Relaxed structures from a DFT study of interstitial B at the coincidence interface of C54 TiSi2(001) with Ta-terminated WC-type TaN(0001)

They can include metastable forms and reference structures, such as a clean host or a free molecule. Learned potentials proposed many of the starting structures, and made any amorphous part.

A periodic cell (N57Si84Ta76Ti42), relaxed in r2SCAN with the first 59 atoms held:
259
Lattice="11.873 4.1324 0 2.3153 12.3972 0 0.4343 0.3208 24.1686" pbc="T T T"
Si 9.677 5.184 0.043
Si 1.862 6.778 0.019
Si 11.534 9.243 0.044
Si 6.886 9.517 0.03
Si 9.254 13.651 0
Si 4.654 2.365 0.056
Si 4.646 5.151 0.074
Si 6.914 6.719 0.055
Si 11.966 6.687 0.053
Ti 7.105 4.066 0.214
Ti 4.449 7.797 0.209
Si 2.211 9.549 0.192
Ti 6.93 12.13 0.25
Si 11.642 14.684 0.176
Ti 2.358 3.856 0.275
Ti 9.185 8.05 0.252
Ti 11.47 12.011 0.262
Ti 2.332 12.211 0.251
Si 2.337 1.17 0.476
Si 9.191 10.695 0.472
N 4.454 2.196 20.539
N 1.575 2.393 20.547
N 8.96 4.377 20.502
N 6.085 4.59 20.497
N 3.201 4.788 20.518
N 10.556 6.762 20.51
N 7.686 6.989 20.485
N 4.837 7.207 20.481
N 1.982 7.398 20.511
N 12.201 9.172 20.499
N 9.325 9.377 20.541
N 6.466 9.595 20.469
N 3.54 9.807 20.475
N 8.063 11.978 20.526
N 5.159 12.203 20.525
N 12.563 14.166 20.527
N 9.671 14.342 20.477
N 14.159 16.542 20.509
N 10.945 11.767 20.552
Ta 7.452 3.585 21.884
Ta 4.952 8.907 21.865
Ta 6.556 11.261 21.943
Ta 8.157 13.649 21.947
Ta 4.6 3.892 22.011
Ta 1.677 4.059 21.974
Ta 11.893 5.793 21.985
Ta 8.993 6.063 21.969
Ta 6.201 6.26 21.992
Ta 3.402 6.442 21.974
Ta 10.73 8.451 21.969
Ta 7.803 8.623 21.984
Ta 2.095 9.028 22.011
Ta 12.369 10.837 21.98
Ta 3.634 11.432 21.972
Ta 11.091 13.462 21.982
Ta 12.641 15.888 22.016
Ta 2.965 1.464 22.104
Ta 9.436 11.041 22.095
Si 5.025 10.939 24.163
Ti 3.359 5.926 2.219
Ti 8.181 5.932 2.21
Si 8.248 3.189 2.305
Si 5.747 4.526 2.289
Si 10.539 4.512 2.311
Si 0.973 4.558 2.294
Si 5.793 7.33 2.287
Si 10.564 7.308 2.267
Si 3.292 8.664 2.299
Ti 5.721 10.057 2.285
Si 12.856 11.481 2.323
Ti 8.13 14.204 2.312
Ti 1.025 1.828 2.397
Si 3.485 3.162 2.387
Si 8.052 8.704 2.36
Ti 10.51 10.036 2.393
Si 3.421 11.46 2.381
Si 8.098 11.479 2.422
Si 5.761 12.793 2.428
Si 10.432 12.803 2.405
Ti 12.865 14.196 2.372
Si 8.116 4.556 4.435
Ti 5.766 5.924 4.446
Ti 10.536 5.93 4.436
Si 3.418 7.297 4.432
Si 8.186 7.301 4.422
Si 5.697 8.649 4.428
Si 1.008 0.406 4.483
Ti 3.413 1.809 4.526
Si 1.066 3.224 4.506
Si 5.832 3.212 4.479
Si 3.354 4.556 4.46
Si 10.473 8.635 4.486
Ti 3.36 10.039 4.462
Ti 8.11 10.054 4.494
Ti 12.877 10.059 4.466
Si 5.76 11.419 4.48
Si 10.51 11.45 4.496
Si 8.075 12.838 4.509
Si 12.835 12.806 4.482
Ti 10.48 14.227 4.486
Si 12.88 15.59 4.481
Ti 6.936 7.984 6.546
Si 6.93 2.495 6.643
Ti 4.58 3.863 6.627
Ti 9.347 3.868 6.61
Si 2.232 5.236 6.636
Si 6.994 5.241 6.612
Si 11.753 5.29 6.584
Si 4.516 6.579 6.597
Si 9.285 6.568 6.566
Ti 2.186 7.965 6.587
Ti 11.689 7.997 6.633
Si 4.588 9.349 6.566
Si 9.344 9.383 6.589
Si 2.154 10.737 6.577
Si 11.659 10.734 6.595
Si 6.905 10.767 6.591
Ti 4.556 12.135 6.579
Ti 9.306 12.153 6.611
Si 6.969 13.539 6.643
Si 11.704 13.517 6.589
Si 2.164 2.496 6.651
Si 6.914 9.394 8.646
Si 4.579 10.709 8.649
Si 2.301 1.091 8.713
Si 6.87 6.634 8.684
Ti 9.331 7.961 8.677
Si 2.234 9.386 8.674
Si 9.246 10.729 8.685
Ti 11.682 12.13 8.702
Si 11.673 14.848 8.749
Ti 14.033 16.284 8.678
Si 4.572 2.466 8.797
Si 9.384 5.234 8.789
Si 4.618 5.27 8.771
Si 2.11 6.603 8.766
Si 11.668 6.616 8.795
Ti 4.538 7.985 8.767
Si 11.675 9.419 8.763
Ti 6.947 12.13 8.781
Si 9.381 13.524 8.777
Ti 2.178 3.866 8.864
Ti 6.999 3.872 8.853
Si 8.015 8.623 10.596
Si 3.473 11.495 10.599
Ti 1.175 1.785 10.814
Ti 7.999 5.981 10.804
Ti 10.289 9.944 10.823
Ti 5.753 10.059 10.823
Ti 13.025 14.277 10.811
Ti 3.273 5.728 10.856
Si 12.898 11.616 10.885
Si 10.454 12.619 10.894
Ti 8.245 14.396 10.866
Si 3.462 3.081 11.005
Si 8.497 3.117 11.024
Si 5.733 4.646 11.013
Si 10.785 4.62 11.023
Si 10.347 7.178 11.027
Si 5.7 7.446 11.03
Si 5.778 12.69 11.028
Si 3.409 8.555 11.064
Si 12.553 8.837 11.06
Si 8.071 11.583 11.085
Ta 7.822 8.651 13.143
Ta 3.666 11.47 13.138
Ta 2.985 1.502 13.241
Ta 6.188 6.231 13.247
Ta 12.353 10.764 13.233
Ta 11.026 13.494 13.222
Ta 7.378 3.668 13.267
Ta 4.585 3.868 13.251
Ta 1.783 4.046 13.275
Ta 11.936 5.8 13.276
Ta 9.115 6.058 13.264
Ta 10.753 8.444 13.265
Ta 4.941 8.869 13.29
Ta 2.02 9.038 13.26
Ta 9.475 11.071 13.265
Ta 6.54 11.258 13.3
Ta 12.594 15.795 13.254
Ta 3.335 6.51 13.373
Ta 8.15 13.591 13.363
N 1.586 2.396 14.734
N 8.942 4.369 14.725
N 6.068 4.595 14.749
N 10.585 6.78 14.744
N 7.711 6.985 14.691
N 12.24 9.135 14.737
N 9.331 9.377 14.691
N 6.449 9.588 14.712
N 3.545 9.813 14.709
N 10.949 11.771 14.715
N 5.155 12.204 14.708
N 12.546 14.148 14.726
N 9.66 14.379 14.737
N 14.148 16.531 14.695
N 4.467 2.197 14.751
N 3.219 4.811 14.763
N 4.85 7.202 14.761
N 1.925 7.412 14.761
N 8.057 11.951 14.768
Ta 7.829 8.648 16.141
Ta 3.665 11.474 16.143
Ta 2.966 1.464 16.175
Ta 7.466 3.644 16.167
Ta 4.584 3.858 16.184
Ta 1.71 4.07 16.181
Ta 11.96 5.815 16.167
Ta 9.083 6.04 16.16
Ta 6.21 6.261 16.167
Ta 3.326 6.472 16.19
Ta 10.705 8.429 16.167
Ta 4.942 8.869 16.162
Ta 2.055 9.084 16.168
Ta 12.318 10.82 16.172
Ta 9.441 11.033 16.173
Ta 6.553 11.253 16.171
Ta 11.049 13.427 16.165
Ta 8.166 13.643 16.189
Ta 12.657 15.823 16.16
N 4.463 2.189 17.635
N 1.587 2.404 17.632
N 8.967 4.369 17.612
N 6.085 4.586 17.619
N 3.206 4.798 17.633
N 10.582 6.762 17.619
N 7.707 6.985 17.61
N 4.828 7.199 17.616
N 1.942 7.415 17.627
N 12.202 9.153 17.625
N 9.323 9.374 17.618
N 6.446 9.591 17.607
N 3.553 9.813 17.606
N 10.937 11.761 17.625
N 8.057 11.975 17.628
N 5.164 12.201 17.619
N 12.549 14.155 17.619
N 9.67 14.368 17.622
N 14.16 16.546 17.613
Ta 4.942 8.868 19.046
Ta 2.964 1.466 19.098
Ta 7.467 3.639 19.057
Ta 4.584 3.855 19.082
Ta 1.703 4.074 19.084
Ta 11.956 5.818 19.077
Ta 9.082 6.038 19.064
Ta 6.203 6.254 19.06
Ta 3.327 6.465 19.075
Ta 10.699 8.432 19.075
Ta 7.826 8.654 19.058
Ta 2.059 9.083 19.071
Ta 12.321 10.821 19.079
Ta 9.443 11.038 19.095
Ta 6.556 11.26 19.067
Ta 3.668 11.477 19.062
Ta 11.054 13.424 19.075
Ta 8.168 13.642 19.076
Ta 12.662 15.821 19.071

A slab (BN57Si84Ta76Ti42), relaxed in r2SCAN with the first 59 atoms held:
260
Lattice="11.873 4.1324 0 2.3153 12.3972 0 0 0 34.83" pbc="T T F"
N 11.844 4.145 13.745
N 8.96 4.377 13.738
N 6.085 4.59 13.733
N 10.556 6.762 13.746
N 7.686 6.989 13.722
N 4.837 7.207 13.717
N 1.982 7.398 13.747
N 12.201 9.172 13.735
N 6.466 9.595 13.705
N 3.54 9.807 13.711
N 9.671 14.342 13.713
N 4.454 2.196 13.775
N 1.575 2.393 13.783
N 3.201 4.788 13.755
N 9.325 9.377 13.777
N 10.945 11.767 13.788
N 8.063 11.978 13.762
N 5.159 12.203 13.761
N 12.563 14.166 13.763
Ta 7.452 3.585 15.12
Ta 4.952 8.907 15.101
Ta 4.6 3.892 15.247
Ta 1.677 4.059 15.21
Ta 11.893 5.793 15.221
Ta 8.993 6.063 15.205
Ta 6.201 6.26 15.228
Ta 3.402 6.442 15.21
Ta 10.73 8.451 15.205
Ta 7.803 8.623 15.22
Ta 2.095 9.028 15.248
Ta 12.369 10.837 15.216
Ta 6.556 11.261 15.179
Ta 3.634 11.432 15.209
Ta 11.091 13.462 15.218
Ta 8.157 13.649 15.183
Ta 2.965 1.464 15.34
Ta 9.436 11.041 15.331
Ta 12.641 15.888 15.252
Si 10.111 5.504 17.448
Si 2.297 7.098 17.423
Si 11.968 9.564 17.449
Si 7.32 9.838 17.435
Si 5.025 10.939 17.399
Si 9.688 13.972 17.405
Si 5.088 2.686 17.46
Si 5.08 5.472 17.479
Si 7.348 7.04 17.46
Si 12.4 7.008 17.458
Ti 7.539 4.386 17.619
Ti 4.884 8.118 17.614
Si 2.646 9.87 17.597
Si 12.076 15.005 17.581
Ti 2.792 4.176 17.679
Ti 9.619 8.371 17.657
Ti 11.904 12.332 17.666
Ti 2.766 12.532 17.655
Ti 7.364 12.45 17.655
Si 2.771 1.491 17.88
Si 9.625 11.016 17.877
B 3.562 9.811 5.073
Ta 2.98 1.498 6.517
Ta 7.486 3.633 6.5
Ta 4.586 3.879 6.503
Ta 1.714 4.103 6.511
Ta 11.966 5.839 6.513
Ta 9.104 6.017 6.505
Ta 6.226 6.233 6.507
Ta 3.327 6.504 6.505
Ta 10.701 8.429 6.506
Ta 7.839 8.637 6.508
Ta 4.963 8.848 6.46
Ta 2.034 9.069 6.463
Ta 12.297 10.81 6.513
Ta 9.411 11.033 6.51
Ta 6.522 11.245 6.506
Ta 3.676 11.503 6.466
Ta 11.023 13.422 6.514
Ta 8.153 13.638 6.505
Ta 12.693 15.801 6.506
N 4.471 2.199 7.983
N 1.594 2.422 7.987
N 11.837 4.165 7.988
N 8.976 4.36 7.97
N 6.092 4.582 7.976
N 3.209 4.812 7.974
N 10.589 6.762 7.984
N 7.713 6.971 7.977
N 4.826 7.177 7.981
N 1.937 7.397 7.986
N 12.197 9.156 7.986
N 9.319 9.369 7.984
N 6.456 9.594 7.982
N 3.556 9.807 7.967
N 10.923 11.759 7.984
N 8.044 11.979 7.974
N 5.186 12.213 7.989
N 12.532 14.162 7.986
N 9.663 14.368 7.979
Ta 2.971 1.472 9.414
Ta 7.469 3.639 9.397
Ta 4.588 3.861 9.404
Ta 1.708 4.081 9.409
Ta 11.966 5.82 9.41
Ta 9.087 6.033 9.401
Ta 6.206 6.251 9.398
Ta 3.323 6.47 9.399
Ta 10.7 8.429 9.408
Ta 7.821 8.645 9.401
Ta 4.939 8.864 9.381
Ta 2.057 9.08 9.389
Ta 12.314 10.821 9.409
Ta 9.432 11.038 9.411
Ta 6.553 11.258 9.402
Ta 3.673 11.475 9.391
Ta 11.048 13.428 9.407
Ta 8.165 13.648 9.404
Ta 12.665 15.822 9.403
N 4.824 7.196 10.845
N 6.441 9.591 10.847
N 3.555 9.808 10.842
N 4.466 2.193 10.868
N 1.59 2.411 10.872
N 11.848 4.151 10.86
N 8.969 4.366 10.853
N 6.086 4.582 10.853
N 3.206 4.801 10.861
N 10.582 6.763 10.861
N 7.705 6.978 10.854
N 1.944 7.414 10.857
N 12.2 9.154 10.864
N 9.322 9.376 10.863
N 10.932 11.761 10.867
N 8.055 11.98 10.862
N 5.169 12.204 10.863
N 12.552 14.153 10.859
N 9.667 14.368 10.855
Ta 2.965 1.468 12.335
Ta 7.467 3.639 12.291
Ta 4.583 3.856 12.313
Ta 1.705 4.076 12.317
Ta 11.957 5.819 12.316
Ta 9.082 6.037 12.303
Ta 6.201 6.252 12.294
Ta 3.327 6.465 12.303
Ta 10.699 8.433 12.313
Ta 7.824 8.654 12.3
Ta 4.941 8.866 12.277
Ta 2.059 9.081 12.303
Ta 12.321 10.822 12.314
Ta 9.442 11.039 12.332
Ta 6.556 11.26 12.302
Ta 3.67 11.477 12.3
Ta 11.054 13.424 12.311
Ta 8.168 13.643 12.307
Ta 12.663 15.82 12.31
Ti 3.793 6.25 19.619
Ti 8.614 6.256 19.618
Si 8.686 3.513 19.706
Si 6.184 4.848 19.687
Si 10.972 4.84 19.722
Si 1.404 4.876 19.695
Si 11 7.625 19.681
Si 6.228 7.655 19.691
Si 3.728 8.991 19.703
Ti 6.155 10.379 19.697
Si 13.293 11.802 19.723
Ti 8.566 14.523 19.713
Ti 1.462 2.147 19.805
Si 3.919 3.48 19.78
Si 8.489 9.027 19.771
Ti 10.943 10.356 19.8
Si 3.856 11.782 19.791
Si 8.532 11.794 19.829
Si 6.195 13.11 19.831
Si 10.866 13.124 19.804
Ti 13.301 14.52 19.778
Si 3.787 4.88 21.843
Si 8.551 4.879 21.834
Ti 6.203 6.246 21.836
Si 3.847 7.625 21.826
Si 8.613 7.627 21.839
Si 6.133 8.97 21.842
Si 1.452 0.725 21.9
Ti 3.851 2.131 21.917
Si 1.506 3.546 21.906
Si 6.274 3.533 21.864
Ti 1.437 6.25 21.865
Ti 10.972 6.252 21.867
Si 10.9 8.955 21.897
Ti 3.79 10.365 21.876
Ti 8.552 10.372 21.911
Si 6.195 11.746 21.895
Si 10.947 11.778 21.896
Si 13.272 13.122 21.879
Si 8.52 13.154 21.906
Ti 10.92 14.547 21.885
Si 13.323 15.912 21.889
Si 4.968 6.917 23.95
Si 0.317 1.44 24.011
Si 2.604 2.804 24.038
Si 7.374 2.814 24.025
Ti 5.018 4.189 23.988
Ti 9.776 4.198 23.994
Si 2.664 5.563 24.017
Si 7.429 5.574 23.997
Si 9.722 6.935 23.991
Ti 2.63 8.31 23.991
Ti 7.374 8.31 23.98
Ti 12.133 8.313 24.024
Si 5.029 9.701 23.969
Si 9.793 9.698 24.029
Si 2.581 11.073 24.015
Si 7.339 11.067 24.001
Si 12.094 11.056 23.984
Ti 4.993 12.458 24.013
Ti 9.739 12.455 24.02
Si 12.146 13.842 23.978
Si 7.393 13.851 24.004
Si 5.052 2.793 26.124
Si 4.994 5.594 26.105
Si 9.79 5.58 26.123
Si 2.555 6.944 26.14
Si 7.309 6.949 26.131
Si 12.132 6.922 26.145
Ti 4.981 8.305 26.09
Si 2.677 9.7 26.14
Si 7.384 9.726 26.116
Si 12.098 9.736 26.128
Si 4.985 11.029 26.119
Ti 7.382 12.462 26.123
Ti 12.118 12.454 26.104
Si 12.132 15.177 26.11
Si 2.734 1.423 26.165
Ti 2.633 4.182 26.229
Ti 7.411 4.2 26.216
Ti 9.741 8.303 26.193
Si 9.68 11.062 26.166
Ti 2.621 12.459 26.196
Si 9.808 13.833 26.161
Ti 1.516 2.115 28.241
Ti 3.732 6.237 28.248
Ti 8.516 6.249 28.217
Si 8.388 9.01 28.234
Si 3.98 11.742 28.236
Si 4.036 3.382 28.266
Si 8.793 3.369 28.254
Si 10.789 4.946 28.276
Si 1.247 5.002 28.259
Si 6.006 5.005 28.25
Si 11.108 7.553 28.287
Si 6.129 7.673 28.299
Si 3.842 8.937 28.281
Ti 6.186 10.381 28.296
Ti 10.859 10.375 28.288
Si 8.53 11.839 28.307
Si 13.249 11.835 28.309
Si 6.222 13.098 28.323
Si 11.005 13.072 28.321
Ti 8.628 14.544 28.26
Ti 13.383 14.537 28.263

A slab (BN57Si84Ta76Ti42), relaxed in r2SCAN with the first 59 atoms held:
260
Lattice="11.873 4.1324 0 2.3153 12.3972 0 0 0 34.83" pbc="T T F"
N 11.844 4.145 13.745
N 8.96 4.377 13.738
N 6.085 4.59 13.733
N 10.556 6.762 13.746
N 7.686 6.989 13.722
N 4.837 7.207 13.717
N 1.982 7.398 13.747
N 12.201 9.172 13.735
N 6.466 9.595 13.705
N 3.54 9.807 13.711
N 9.671 14.342 13.713
N 4.454 2.196 13.775
N 1.575 2.393 13.783
N 3.201 4.788 13.755
N 9.325 9.377 13.777
N 10.945 11.767 13.788
N 8.063 11.978 13.762
N 5.159 12.203 13.761
N 12.563 14.166 13.763
Ta 7.452 3.585 15.12
Ta 4.952 8.907 15.101
Ta 4.6 3.892 15.247
Ta 1.677 4.059 15.21
Ta 11.893 5.793 15.221
Ta 8.993 6.063 15.205
Ta 6.201 6.26 15.228
Ta 3.402 6.442 15.21
Ta 10.73 8.451 15.205
Ta 7.803 8.623 15.22
Ta 2.095 9.028 15.248
Ta 12.369 10.837 15.216
Ta 6.556 11.261 15.179
Ta 3.634 11.432 15.209
Ta 11.091 13.462 15.218
Ta 8.157 13.649 15.183
Ta 2.965 1.464 15.34
Ta 9.436 11.041 15.331
Ta 12.641 15.888 15.252
Si 10.111 5.504 17.448
Si 2.297 7.098 17.423
Si 11.968 9.564 17.449
Si 7.32 9.838 17.435
Si 5.025 10.939 17.399
Si 9.688 13.972 17.405
Si 5.088 2.686 17.46
Si 5.08 5.472 17.479
Si 7.348 7.04 17.46
Si 12.4 7.008 17.458
Ti 7.539 4.386 17.619
Ti 4.884 8.118 17.614
Si 2.646 9.87 17.597
Si 12.076 15.005 17.581
Ti 2.792 4.176 17.679
Ti 9.619 8.371 17.657
Ti 11.904 12.332 17.666
Ti 2.766 12.532 17.655
Ti 7.364 12.45 17.655
Si 2.771 1.491 17.88
Si 9.625 11.016 17.877
Ta 2.973 1.469 6.51
Ta 7.47 3.642 6.503
Ta 4.588 3.86 6.507
Ta 1.707 4.078 6.51
Ta 11.966 5.819 6.509
Ta 9.086 6.036 6.504
Ta 6.204 6.253 6.501
Ta 3.323 6.47 6.504
Ta 10.701 8.429 6.508
Ta 7.821 8.647 6.503
Ta 4.939 8.864 6.5
Ta 2.058 9.081 6.504
Ta 12.316 10.82 6.508
Ta 9.436 11.039 6.509
Ta 6.555 11.258 6.506
Ta 3.674 11.475 6.505
Ta 11.05 13.43 6.507
Ta 8.169 13.648 6.508
Ta 12.666 15.823 6.506
N 4.471 2.192 7.983
N 1.591 2.411 7.985
N 11.849 4.152 7.981
N 8.969 4.368 7.977
N 6.086 4.585 7.976
N 3.206 4.802 7.981
N 10.585 6.762 7.981
N 7.704 6.979 7.975
N 4.822 7.195 7.974
N 1.941 7.413 7.979
N 12.2 9.153 7.983
N 9.32 9.373 7.981
N 6.439 9.59 7.975
N 3.556 9.807 7.976
N 10.934 11.763 7.983
N 8.055 11.981 7.982
N 5.172 12.2 7.981
N 12.549 14.155 7.979
N 9.668 14.371 7.98
Ta 2.971 1.469 9.411
Ta 7.468 3.642 9.397
Ta 4.586 3.859 9.404
Ta 1.706 4.077 9.408
Ta 11.964 5.819 9.407
Ta 9.084 6.036 9.399
Ta 6.204 6.253 9.395
Ta 3.322 6.469 9.399
Ta 10.7 8.429 9.405
Ta 7.821 8.647 9.398
Ta 4.939 8.864 9.392
Ta 2.058 9.08 9.4
Ta 12.316 10.82 9.406
Ta 9.436 11.039 9.409
Ta 6.554 11.258 9.401
Ta 3.672 11.475 9.401
Ta 11.05 13.429 9.404
Ta 8.168 13.647 9.404
Ta 12.665 15.823 9.402
N 4.823 7.195 10.845
N 6.442 9.592 10.847
N 3.555 9.808 10.849
N 4.466 2.191 10.867
N 1.59 2.409 10.869
N 11.846 4.152 10.86
N 8.968 4.368 10.852
N 6.084 4.584 10.852
N 3.205 4.799 10.859
N 10.582 6.762 10.859
N 7.703 6.98 10.851
N 1.944 7.412 10.858
N 12.2 9.154 10.862
N 9.322 9.376 10.861
N 10.935 11.761 10.864
N 8.057 11.98 10.861
N 5.171 12.204 10.863
N 12.551 14.155 10.859
N 9.668 14.368 10.854
Ta 2.965 1.468 12.334
Ta 7.467 3.639 12.291
Ta 4.583 3.855 12.313
Ta 1.704 4.075 12.317
Ta 11.957 5.819 12.316
Ta 9.082 6.037 12.303
Ta 6.2 6.252 12.294
Ta 3.327 6.464 12.304
Ta 10.699 8.433 12.312
Ta 7.825 8.654 12.299
Ta 4.942 8.866 12.281
Ta 2.059 9.081 12.308
Ta 12.321 10.821 12.314
Ta 9.443 11.039 12.332
Ta 6.557 11.261 12.303
Ta 3.67 11.477 12.304
Ta 11.054 13.424 12.311
Ta 8.168 13.643 12.307
Ta 12.662 15.821 12.311
Ti 3.792 6.25 19.614
Ti 8.612 6.256 19.624
Si 8.685 3.515 19.71
Si 6.184 4.846 19.69
Si 10.973 4.841 19.719
Si 1.406 4.877 19.686
Si 10.997 7.625 19.677
Si 6.23 7.654 19.694
Si 3.729 8.988 19.698
Ti 6.157 10.379 19.701
Si 13.293 11.807 19.717
Ti 8.564 14.521 19.719
Ti 1.459 2.146 19.797
Si 3.916 3.475 19.78
Si 8.49 9.025 19.781
Ti 10.944 10.358 19.8
Si 3.856 11.782 19.783
Si 8.536 11.795 19.836
Si 6.194 13.107 19.833
Si 10.866 13.127 19.808
Ti 13.301 14.521 19.772
Si 3.796 4.878 21.833
Si 8.544 4.877 21.845
Ti 6.207 6.243 21.844
Ti 1.431 6.253 21.845
Si 3.853 7.625 21.814
Si 1.459 0.725 21.885
Ti 3.862 2.126 21.919
Si 1.494 3.547 21.884
Si 6.28 3.532 21.877
Ti 10.962 6.253 21.859
Si 8.612 7.627 21.856
Si 6.141 8.968 21.852
Si 10.894 8.954 21.894
Ti 3.796 10.364 21.86
Ti 8.546 10.376 21.928
Si 6.204 11.746 21.905
Si 10.937 11.78 21.9
Si 13.264 13.124 21.868
Si 8.515 13.154 21.928
Ti 10.915 14.549 21.892
Si 13.315 15.915 21.878
Si 0.303 1.439 23.975
Si 2.606 2.809 23.99
Ti 5.008 4.186 23.992
Ti 9.782 4.195 23.998
Si 2.665 5.581 23.966
Si 7.432 5.563 24.034
Si 4.974 6.918 23.951
Si 9.709 6.908 24.018
Ti 2.63 8.311 23.965
Ti 7.37 8.309 24.003
Ti 12.134 8.312 24.012
Si 5.033 9.721 23.962
Si 9.788 9.674 24.03
Si 12.094 11.046 23.972
Si 2.58 11.056 23.972
Si 7.34 11.09 24.043
Ti 4.981 12.458 24.009
Ti 9.748 12.459 24.038
Si 12.14 13.843 23.978
Si 7.364 2.818 24.058
Si 7.405 13.859 24.055
Si 2.679 1.468 26.125
Ti 2.629 4.198 26.113
Si 5.005 5.605 26.112
Si 2.559 6.935 26.097
Si 12.125 6.904 26.12
Ti 4.989 8.325 26.069
Si 2.68 9.701 26.098
Si 7.378 9.73 26.138
Si 12.131 9.711 26.129
Si 9.726 11.028 26.15
Si 4.969 11.06 26.129
Ti 2.612 12.442 26.098
Ti 12.123 12.441 26.083
Si 12.118 15.165 26.118
Si 4.991 2.838 26.187
Si 9.818 5.537 26.186
Si 7.286 6.937 26.185
Ti 9.723 8.288 26.217
Ti 7.387 12.475 26.231
Si 9.828 13.836 26.21
Ti 7.404 4.191 26.283
Si 1.367 4.855 28.221
Ti 3.681 6.273 28.237
Si 11.082 7.51 28.247
Si 3.841 11.808 28.23
Ti 13.438 14.489 28.245
Ti 1.465 2.13 28.279
Ti 6.281 2.209 28.284
Si 3.811 3.519 28.294
Si 11.026 4.834 28.303
Ti 8.516 6.174 28.272
Si 6.055 7.714 28.324
Si 3.87 8.933 28.262
Si 8.341 9.055 28.279
Ti 10.935 10.312 28.287
Ti 6.169 10.456 28.278
Si 8.773 11.723 28.289
Si 13.255 11.82 28.264
Si 11.07 13.052 28.342
Si 6.019 13.248 28.258
Si 8.984 3.317 28.395
Si 5.824 5.064 28.399
B 7.405 4.191 28.809
